Relaxed structures: amorphous Al46K25Si16Sr13 oxide

A learned potential made each cell by melting and quenching, and DFT then relaxed it at 0 K.

A cell of the glass, with its volume free (Al21K11O57Si7Sr6), relaxed in r2SCAN+rVV10:
102
Lattice="11.3781 0 0 0 11.3781 0 0 0 11.3781" pbc="T T T"
Si 4.694 1.809 0.149
O 5.973 2.848 0.115
O 5.258 0.282 0.254
O 3.684 6.999 0.333
Al 1.949 7.106 0.319
O 10.096 5.963 0.732
K 6.36 6.982 0.713
O 2.129 10.997 0.82
O 8.514 3.13 1.027
Al 0.308 10.899 1.019
K 3.831 4.686 1.335
Al 8.746 4.921 1.333
O 5.776 9.326 1.274
O 11.199 1.15 1.449
O 3.758 2.064 1.465
O 0.917 7.51 1.679
Si 5.748 10.864 1.683
K 8.629 8.964 1.996
Al 2.999 0.528 2.082
O 7.114 0.103 2.245
Al 11.18 6.072 2.251
O 1.314 5.019 2.407
Sr 9.076 1.377 2.46
O 0.056 9.952 2.502
O 7.639 5.444 2.613
O 4.471 11.117 2.714
O 10.086 4.651 2.797
K 4.153 8.281 3.054
Al 0.722 8.398 3.341
O 1.938 0.847 3.435
K 5.81 3.258 3.353
O 10.525 7.425 3.489
Sr 0.476 2.9 3.55
O 3.951 5.4 3.849
Al 2.189 5.61 3.823
Al 0.682 11.03 3.766
Al 8.694 4.858 3.912
O 1.874 7.266 4.15
O 10.648 0.601 4.273
O 8.355 3.19 4.354
O 1.359 9.672 4.603
K 7.037 11.224 4.816
O 8.001 8.573 4.934
O 1.415 4.572 5.039
Al 9.435 7.546 4.965
O 9.081 5.856 5.258
O 5.28 7.524 5.339
Al 4.736 5.902 5.368
K 3.344 0.32 5.614
O 3.846 3.019 5.737
Si 10.443 0.864 5.881
Al 8.155 2.739 6.027
O 5.902 4.714 5.976
O 8.879 1.142 6.132
O 0.094 2.109 6.147
Al 6.657 8.306 6.075
O 6.446 2.24 6.228
Al 2.596 4.218 6.247
O 10.464 7.986 6.319
Sr 2.402 8.221 6.366
Si 5.265 3.314 6.52
O 5.889 9.89 6.548
O 3.463 5.721 6.606
O 10.855 10.953 6.695
Sr 10.911 5.475 6.904
O 8.972 3.613 7.291
Al 10.483 9.401 7.312
O 7.206 7.689 7.635
Al 0.893 2.352 7.719
O 1.604 3.963 7.681
O 2.347 1.415 7.914
Si 5.136 10.183 7.964
O 4.945 0.427 8.112
O 4.787 3.305 8.097
O 1.38 6.81 8.179
O 0.598 9.257 8.24
O 3.741 9.413 8.176
K 7.257 5.298 8.372
K 7.692 0.572 8.494
Al 3.928 1.772 8.539
O 9.204 9.546 8.575
O 11.009 2.182 8.922
Al 9.616 3.251 8.89
Al 7.585 8.725 8.96
Sr 3.036 5.386 9.067
Si 0.902 7.983 9.154
O 6.174 9.764 9.186
O 10.2 4.826 9.38
K 1.231 11.246 9.567
O 8.143 2.744 9.793
O 10.805 7.565 9.84
Al 9.783 9.015 10.239
O 3.739 2.056 10.26
O 1.84 8.367 10.402
Al 10.863 5.901 10.533
O 8.206 8.336 10.572
O 1.22 5.695 10.85
Sr 4.068 9.383 10.796
Si 7.51 3.372 11.138
O 7.564 4.989 11.175
O 10.669 10.141 11.172
K 0.886 2.893 11.258

A cell of the glass, with its volume free (Al21K11O57Si7Sr6), relaxed in r2SCAN+rVV10:
102
Lattice="11.5081 0 0 0 11.5081 0 0 0 11.5081" pbc="T T T"
O 8.212 2.484 0.002
Al 9.799 3.176 0.099
Al 7.773 0.864 0.162
Al 10.965 7.115 0.323
O 11.196 8.868 0.336
O 2.157 9.684 0.342
Al 1.892 5.43 0.482
Al 3.31 8.32 0.455
O 10.855 1.82 0.556
O 4.581 2.163 0.622
O 8.979 11.331 1.06
O 2.677 6.81 1.28
Si 0.841 9.562 1.259
O 9.615 4.341 1.402
O 6.693 0.673 1.637
O 1.015 4.476 1.624
O 4.456 8.883 1.596
O 7.425 9.024 1.588
Al 10.489 0.593 1.74
Sr 8.087 6.699 1.704
O 0.28 10.953 1.832
Si 5.474 1.806 1.975
O 10.795 6.74 2.057
Al 7.69 10.603 2.13
Al 10.99 4.992 2.264
O 6.147 3.217 2.461
O 5.817 6.391 2.523
O 1.237 8.678 2.619
K 2.352 2.644 2.944
Al 2.2 7.24 2.909
Al 5.188 8.009 2.904
O 4.591 1.173 3.103
Sr 8.601 3.035 3.171
Al 5.827 4.814 3.256
O 10.014 1.041 3.356
K 3.061 10.684 3.595
O 8.281 10.465 3.787
O 10.744 4.485 3.926
O 3.681 7.467 3.865
O 7.386 4.813 4.091
O 1.764 5.933 4.074
Sr 10.756 8.722 4.08
O 4.407 4.553 4.242
O 8.329 7.513 4.186
O 5.87 9.009 4.194
Al 7.533 9.028 4.646
Al 9.051 0.331 4.65
Al 3.465 5.923 4.774
Al 0.608 4.868 4.906
Al 7.784 6.118 5.147
Sr 5.395 2.097 5.214
O 3.042 1.379 5.307
O 7.981 1.548 5.251
O 1.064 10.179 5.265
O 1.33 3.405 5.46
O 10.114 10.977 5.803
Si 1.932 2.082 6.166
O 6.374 6.285 6.208
O 9.065 5.823 6.322
K 4.274 8.85 6.331
O 8.097 9.316 6.268
Si 0.244 11.043 6.306
O 0.209 5.7 6.37
O 0.621 1.129 6.525
K 9.99 3.15 6.457
O 3.56 6.144 6.484
O 10.511 8.072 6.473
Si 10.427 6.503 6.895
Al 5.073 5.527 7.11
Al 9.73 9.579 7.147
O 4.948 3.774 7.381
O 4.964 1.198 7.592
O 2.538 2.571 7.655
O 11.413 10.369 7.746
K 6.94 11.083 7.768
Sr 7.648 7.508 7.948
Si 4.156 2.489 8.032
K 1.897 5.364 8.441
O 10.407 6.373 8.5
O 9.08 9.396 8.741
O 5.262 6.125 8.771
O 5.805 8.969 8.783
K 7.261 2.633 9.058
K 0.885 8.408 9.249
O 7.912 5.238 9.281
O 4.062 2.54 9.674
Al 5.085 7.697 9.677
Al 9.582 5.512 9.801
O 10.301 3.933 10.11
Al 6.411 5.544 10.07
K 10.521 11.069 10.113
O 7.191 0.041 10.317
K 1.15 2.582 10.308
O 3.512 7.94 10.288
K 4.564 11.164 10.258
Sr 7.76 9.171 10.707
O 6.356 7.115 10.819
O 5.737 4.189 10.879
Si 4.373 3.388 11.041
O 0.748 6.272 10.965
O 9.441 6.765 11.054
O 3.057 4.299 11.275

A cell of the glass, with its volume free (Al20K12O56Si7Sr6), relaxed in r2SCAN+rVV10:
101
Lattice="11.5354 0 0 0 11.5354 0 0 0 11.5354" pbc="T T T"
Si 6.155 3.839 0.046
O 4.545 4.16 0.014
Al 0.451 4.505 0.111
O 0.612 6.346 0.189
K 7.65 0.687 0.33
O 2.779 1.668 0.695
O 10.329 8.199 0.808
O 0.438 11.184 0.837
Si 0.221 7.55 1.212
O 4.859 11.032 1.349
O 1.419 8.639 1.355
O 6.444 3.117 1.469
K 9.104 3.072 1.502
K 2.961 5.931 1.628
Al 3.654 0.636 1.908
O 0.202 4.301 1.869
Al 1.137 10.211 2.184
O 9.299 5.499 2.276
K 6.712 5.94 2.419
Si 10.825 5.36 2.728
O 0.03 6.845 2.701
O 2.39 11.326 2.725
O 7.415 0.018 2.762
K 9.33 9.689 2.809
Al 5.743 11.046 2.883
K 0.198 1.586 3.039
Al 5.711 2.847 3.044
O 4.813 1.276 3.142
O 4.735 4.195 3.537
O 4.708 6.923 3.711
O 0.298 9.903 3.692
O 5.485 9.549 3.761
O 7.172 2.733 3.994
Al 7.73 1.073 4.149
O 11.016 4.826 4.25
O 2.222 5.63 4.217
O 9.452 1.089 4.472
Al 3.973 5.463 4.464
Si 4.687 8.359 4.546
O 1.832 2.788 4.716
Al 1.132 4.389 4.67
O 3.145 8.738 4.802
Sr 0.922 7.781 4.858
K 8.447 4.866 4.989
Sr 2.33 10.902 5.184
O 6.728 0.346 5.363
K 4.724 2.58 5.908
O 5.433 7.964 5.977
K 10.411 10.182 6.001
Al 9.944 1.537 6.065
O 0.122 1.21 6.237
O 4.115 5.318 6.199
Al 1.324 2.441 6.351
O 10.011 7.674 6.365
O 9.66 3.201 6.544
O 0.631 4.212 6.453
O 1.254 9.421 6.894
Al 7.097 0.384 7.015
Al 4.775 6.695 7.07
O 8.902 0.636 7.221
Si 10.768 4.052 7.339
Sr 7.561 8.016 7.527
O 2.679 -0.001 7.595
O 2.512 2.66 7.586
O 10.022 5.434 7.697
Si 10.549 7.026 7.742
O 0.659 6.895 7.84
O 6.962 10.368 7.828
O 6.227 1.648 7.857
O 6.161 6.208 7.998
Al 1.886 8.2 8.038
O 3.372 7.251 8.069
Sr 2.248 4.962 8.346
Al 1.264 10.682 8.319
K 7.604 4.004 8.449
O 11.412 3.306 8.607
O 11.069 11.046 8.562
Al 2.737 1.34 8.689
Al 9.559 0.322 8.859
O 9.845 7.663 9.051
O 1.642 9.281 9.405
Al 5.7 1.544 9.492
Si 7.039 10.275 9.473
O 9.394 1.75 9.82
O 3.989 2.025 9.76
O 8.606 10.693 9.826
O 1.661 0.577 9.858
O 6.715 8.784 9.922
O 6.023 11.438 10.036
Al 10.654 2.851 10.13
K 5.193 6.774 10.266
O 6.524 2.728 10.457
Sr 10.956 9.517 10.455
K 3.851 9.995 10.729
O 1.992 4.134 10.786
O 10.378 4.429 10.844
Al 3.295 3.016 11.133
Sr 9.111 6.406 11.123
O 7.004 5.191 11.398
Al 1.18 0.971 11.499
O 0.122 2.35 11.486

A cell of the glass, with its volume free (Al21K11O58Si8Sr5), relaxed in r2SCAN+rVV10:
103
Lattice="11.4925 0 0 0 11.4925 0 0 0 11.4925" pbc="T T T"
O 6.205 6.087 0.001
O 5.625 11.197 0.021
K 1.092 2.509 0.093
O 0.128 11.444 0.391
Al 1.595 5.744 0.503
O 3.034 6.729 0.546
O 8.754 6.886 0.545
O 2.862 0.572 0.654
O 0.112 6.673 0.822
Sr 4.492 4.486 0.875
Al 3.394 8.405 0.871
O 9.073 11.085 0.96
O 1.976 9.366 1.208
Al 1.596 11.048 1.312
O 2.066 4.439 1.529
K 9.877 4.67 1.528
O 8.246 2.695 1.637
O 4.669 8.498 2.072
K 7.172 9.931 2.104
K 4.975 0.926 2.613
Sr 9.918 1.135 2.612
K 6.606 6.453 2.617
O 5.809 3.419 2.694
K 11.403 8.638 2.722
Si 7.371 3.073 2.941
O 1.007 11.345 2.953
O 10.939 3.1 3.502
K 2.203 6.112 3.617
O 8.027 4.409 3.663
Al 4.37 8.756 3.729
O 7.634 1.736 3.939
O 2.717 9.052 4.162
O 5.517 10.043 4.236
Al 1.994 10.628 4.235
O 3.207 0.417 4.414
O 9.98 5.995 4.627
O 4.947 7.325 4.606
Al 10.699 4.277 4.7
Sr 0.955 1.74 5.016
O 9.867 0.436 5.087
Al 8.4 5.21 5.153
O 10.284 8.893 5.284
Al 8.226 1.009 5.405
O 0.774 4.237 5.521
O 7.005 6.077 5.646
O 0.911 10.763 5.605
Si 6.1 10.116 5.724
Al 10.696 10.505 5.821
Al 3.977 0.687 5.915
Al 10.464 7.266 5.866
O 7.378 11.045 5.927
O 5.383 1.716 6.027
O 9.445 3.953 5.953
K 4.61 4.345 5.953
Si 5.833 7.159 5.981
O 0.701 6.756 6.054
O 6.567 8.645 6.255
Si 1.005 5.292 6.748
O 4.782 10.665 6.675
O 7.832 2.149 6.822
K 2.539 8.454 6.783
O 2.702 1.301 6.878
O 4.895 6.779 7.183
O 9.38 7.015 7.223
Si 6.282 1.954 7.366
O 2.45 4.92 7.396
Al 9.212 3.18 7.534
O 10.307 10.692 7.556
O 10.263 1.875 8.029
O 11.462 5.122 7.974
O 5.644 3.2 8.163
Sr 8.286 9.138 8.171
O 6.324 0.728 8.407
Al 5.139 10.968 8.45
Al 2.364 1.127 8.542
Si 10.701 0.417 8.578
O 8.744 4.371 8.657
Al 9.086 6.062 8.692
O 0.806 0.462 8.904
O 1.809 7.264 8.984
Al 2.433 4.474 9.117
O 5.935 9.587 9.058
O 2.736 2.706 9.209
O 3.711 0.152 9.31
Al 0.485 6.237 9.276
Al 4.542 3.128 9.509
Sr 4.447 7.018 9.508
O 7.793 7.012 9.501
O 10.387 6.685 9.805
O 4.003 4.739 9.852
O 9.867 11.473 9.94
K 1.524 9.561 10.027
O 1.241 4.988 10.338
Al 5.678 9.606 10.822
K 7.594 1.525 10.895
O 4.063 8.989 10.858
O 4.865 2.277 10.963
Al 4.217 0.638 11.08
Si 7.397 7.079 11.106
O 10.445 9.149 11.173
Al 10.312 7.42 11.406
O 6.979 8.632 11.399
Si 10.221 10.748 11.408

A cell of the glass, with its volume free (Al21K11O57Si7Sr6), relaxed in r2SCAN+rVV10:
102
Lattice="11.8113 0 0 0 11.8113 0 0 0 11.8113" pbc="T T T"
O 1.247 2.102 0.022
K 4.472 6.499 0.023
Al 11.388 1.948 0.524
O 10.35 3.311 0.534
Al 10.363 5.051 0.474
O 7.34 0.22 0.699
K 4.424 0.495 0.981
O 8.741 5.427 1.044
Si 2.689 8.942 1.037
O 1.284 9.924 1.009
Al 7.322 8.522 1.33
O 6.543 6.958 1.645
O 2.477 7.453 1.56
O 11.436 5.492 1.754
O 6.362 9.868 1.827
K 2.101 4.825 1.998
O 11.259 1.41 2.205
K 11.558 7.963 2.197
O 3.442 9.919 2.162
Si 7.13 11.314 2.151
Al 8.037 6.298 2.349
O 8.712 7.99 2.479
Al 1.868 10.551 2.649
O 8.677 10.765 2.568
O 1.892 0.462 2.881
Sr 10.426 3.838 3.127
O 6.394 0.363 3.269
Si 0.536 1.212 3.408
K 5.013 8.444 3.629
Al 8.885 9.352 3.625
O 8.278 5.255 3.748
O 0.85 2.752 3.87
O 1.185 9.631 3.938
O 10.333 9.436 4.521
O 11.648 0.3 4.552
O 7.431 9.182 4.563
K 8.815 0.788 4.721
Al 11.735 10.382 4.939
O 2.343 5.049 5.06
K 4.436 0.122 5.176
Al 1.154 3.793 5.274
O 11.382 4.567 5.4
Si 8.263 5.135 5.367
Sr 1.587 7.467 5.448
O 8.574 3.638 5.871
O 6.815 5.68 5.901
O 9.404 6.151 5.983
Si 7.152 9.545 6.097
O 5.584 9.872 6.289
Sr 3.927 3.882 6.528
O 1.661 2.776 6.597
Si 10.784 5.486 6.605
O 2.912 9.121 6.642
O 0.349 10.057 6.585
O 8.208 10.628 6.631
O 4.991 7.17 6.826
Si 6.547 6.828 7.045
O 7.457 8.167 6.967
O 11.794 6.61 7.111
Al 4.512 8.829 7.237
O 9.221 1.358 7.3
K 10.095 8.749 7.345
O 4.726 1.638 7.457
Al 1.809 10.246 7.481
O 2.482 0.11 7.619
Al 8.961 3.048 7.607
Al 1.436 1.575 7.822
O 10.227 4.488 7.817
Al 8.422 11.757 7.94
O 7.219 3.259 8.241
Al 6.137 1.83 8.487
O 7.019 6.182 8.466
O 6.913 0.341 8.641
O 4.651 4.443 8.647
O 0.077 0.976 8.664
Al 3.774 0.943 8.867
Al 6.36 4.654 8.903
O 4.672 8.999 8.937
O 2.458 2.102 9.249
O 1.781 9.657 9.166
O 9.441 11.33 9.303
Al 10.349 1.057 9.423
O 9.692 2.742 9.428
Al 10.733 4.188 9.549
K 1.163 6.777 9.543
O 0.618 4.115 9.801
Al 3.414 9.722 9.848
O 5.111 2.009 9.967
O 3.705 11.453 10.081
Al 4.623 3.682 10.279
K 6.292 10.496 10.463
Al 1.833 3.157 10.566
O 10.211 5.529 10.571
O 6.186 4.558 10.661
Sr 1.213 11.639 10.658
Sr 7.959 6.491 10.811
O 10.776 0.771 11.186
O 3.224 4.047 11.205
O 3.433 8.963 11.416
K 7.864 2.621 11.605
O 8.025 8.718 11.577
Sr 9.29 10.811 11.794

A cell of the glass, with its volume free (Al19K11O54Si7Sr6), relaxed in r2SCAN+rVV10:
97
Lattice="11.4693 0 0 0 11.4693 0 0 0 11.4693" pbc="T T T"
K 1.812 2.729 0.172
K 6.165 4.98 0.213
O 0.933 5.311 0.336
Al 4.136 7.807 0.312
O 8.534 3.38 0.61
O 9.759 7.549 0.571
O 10.466 0.901 0.762
O 2.48 7.97 0.783
O 11.402 9.67 1.103
Al 1.667 6.53 1.367
O 7.557 10.637 1.373
O 1.701 0.391 1.501
Sr 9.946 5.226 1.54
Sr 7.44 8.045 1.536
Si 10.666 8.318 1.633
O 5.073 7.195 1.693
Al 0.077 11.329 1.658
O 0.272 7.245 2.255
Sr 8.592 1.787 2.365
O 3.867 2.042 2.46
Al 3.023 0.528 2.593
O 2.863 5.956 2.609
O 4.029 10.594 2.59
O 7.662 5.817 2.703
O 9.644 8.746 2.823
Si 4.234 6.748 3.01
Al 7.147 10.797 3.04
K 1.754 9.21 3.146
O 6.24 3.589 3.215
O 6.385 0.883 3.259
O 11.14 4.241 3.299
O 11.218 11.203 3.446
Al 5.264 2.172 3.512
O 6.411 9.336 3.649
Si 6.667 5.072 3.712
O 3.874 8.077 3.874
Al 4.718 9.635 3.86
K 2.265 3.731 3.968
O 5.23 5.864 3.971
Al 9.911 10.031 3.966
O 8.571 11.082 4.013
O 2.284 0.47 4.3
O 8.862 2.81 4.547
Al 10.592 3.422 4.675
Al 0.576 0.555 4.844
K 11.062 6.623 4.899
O 4.573 1.97 5.202
O 0.196 2.19 5.218
O 7.336 4.974 5.243
O 10.33 9.115 5.359
O 4.411 10.385 5.444
Al 3.586 0.44 5.515
Si 8.435 3.851 5.761
K 7.633 8.572 5.84
K 7.342 0.734 5.886
O 9.922 4.481 5.996
K 3.516 7.73 6.276
O 0.316 11.241 6.373
O 2.562 3.596 6.703
Al 10.68 9.967 6.837
Al 3.987 2.584 6.884
O 7.817 3.06 6.996
O 3.179 0.987 7.126
O 1.17 6.403 7.144
O 9.09 10.45 7.431
Al 2.135 4.948 7.731
Sr 0.831 1.905 7.777
O 11.41 8.782 7.921
O 5.266 2.866 7.998
K 6.284 5.454 7.972
O 3.669 5.693 7.983
K 4.66 10.528 8.157
Si 0.912 7.538 8.307
Al 6.927 2.558 8.424
O 5.239 7.949 8.415
O 7.15 0.875 8.819
O 2.393 8.086 8.774
Al 8.279 11.005 8.861
Al 3.837 7.034 9.036
O 1.179 4.246 9.055
O 7.174 9.772 9.425
O 0.111 6.868 9.557
O 7.562 3.653 9.656
Sr 9.445 8.236 9.848
Al 6.193 8.368 9.843
O 0.48 0.781 9.97
O 9.7 2.134 9.971
O 9.53 11.007 10.115
Al 0.238 5.226 10.18
O 10.027 4.7 10.393
Si 8.942 3.484 10.52
O 7.306 7.263 10.545
Si 10.46 0.803 10.567
O 4.242 6.529 10.62
K 1.747 9.953 10.637
O 5.03 9.146 11.019
Sr 6.156 11.273 11.248
